Relaxed structures: I4/mmm Gd2BiO2(001) on Fm-3m BaO(100)

1 cell of Gd2BiO2(001) on 1 of BaO(100), with [100] along [011]; the film is strained by +0.5% and +0.5% in the plane and −0.2% along its normal. The learned potential PET-MAD placed the film on the substrate, for up to three pairs of terminations. DFT then relaxed up to 6 Å on each side of the interface, with the rest of the substrate held and the rest of the film rigid, and the same atoms of each slab alone.

The interface (7 Ba, 2 Bi, 4 Gd and 11 O atoms), relaxed in r2SCAN+rVV10:
24
Lattice="3.9007 0 0 0 3.9007 0 0 0 43.2" pbc="T T F"
Ba 3.9 3.9 6.591
O 1.946 1.942 6.73
O 3.893 0.004 9.263
Ba 1.953 1.954 9.321
Ba 0 0 12.101
O 1.95 1.95 12.101
O 0 0 14.86
Ba 1.95 1.95 14.86
Ba 0 0 17.618
O 1.95 1.95 17.618
Ba 1.952 1.948 20.305
O 0.002 3.898 20.46
Ba 0.003 3.896 22.974
O 1.953 1.945 23.282
Gd 1.954 1.943 25.574
O 0.004 1.943 26.518
O 1.955 3.893 26.518
Gd 0.004 3.893 27.808
Bi 1.954 1.943 29.772
Gd 3.891 3.893 31.971
O 3.894 1.943 33.043
O 1.944 3.894 33.044
Gd 1.941 1.943 34.139
Bi 3.895 3.892 36.597

The strained slab of I4/mmm Gd2BiO2(001) alone (2 Bi, 4 Gd and 4 O atoms), relaxed in r2SCAN+rVV10:
10
Lattice="3.9007 0 0 0 3.9007 0 0 0 25.6" pbc="T T F"
Gd 1.96 1.937 7.239
O 0.009 1.937 8.217
O 1.96 3.888 8.217
Gd 0.009 3.888 9.484
Bi 1.96 1.936 11.489
Gd 3.897 3.886 13.688
O 3.9 1.937 14.76
O 1.95 3.887 14.761
Gd 1.946 1.936 15.857
Bi 0 3.885 18.314

The interface (7 Ba, 2 Bi, 4 Gd and 11 O atoms), relaxed in r2SCAN+rVV10:
24
Lattice="3.9007 0 0 0 3.9007 0 0 0 44.8" pbc="T T F"
Ba 3.9 3.9 6.766
O 1.946 1.942 6.904
O 3.893 0.004 9.438
Ba 1.953 1.954 9.496
Ba 0 0 12.276
O 1.95 1.95 12.276
O 0 0 15.034
Ba 1.95 1.95 15.034
Ba 0 0 17.792
O 1.95 1.95 17.792
Ba 1.967 1.937 20.565
O 0.015 3.89 20.583
O 1.974 1.93 23.114
Ba 0.028 3.878 23.338
Bi 3.579 0.353 27.1
Gd 1.665 2.267 29.579
O 1.664 0.318 30.683
O 3.615 2.268 30.683
Gd 3.615 0.318 31.817
Bi 1.666 2.267 33.968
Gd 3.612 0.319 36.01
O 1.665 0.318 37.228
O 3.615 2.269 37.231
Gd 1.665 2.269 38.169

The strained slab of I4/mmm Gd2BiO2(001) alone (2 Bi, 4 Gd and 4 O atoms), relaxed in r2SCAN+rVV10:
10
Lattice="3.9007 0 0 0 3.9007 0 0 0 25.6" pbc="T T F"
Bi 3.643 0.302 7.16
Gd 1.691 2.255 9.695
O 1.691 0.305 10.813
O 3.642 2.255 10.813
Gd 3.642 0.305 11.933
Bi 1.692 2.255 14.109
Gd 3.638 0.308 16.15
O 1.691 0.307 17.369
O 3.64 2.258 17.371
Gd 1.69 2.258 18.309
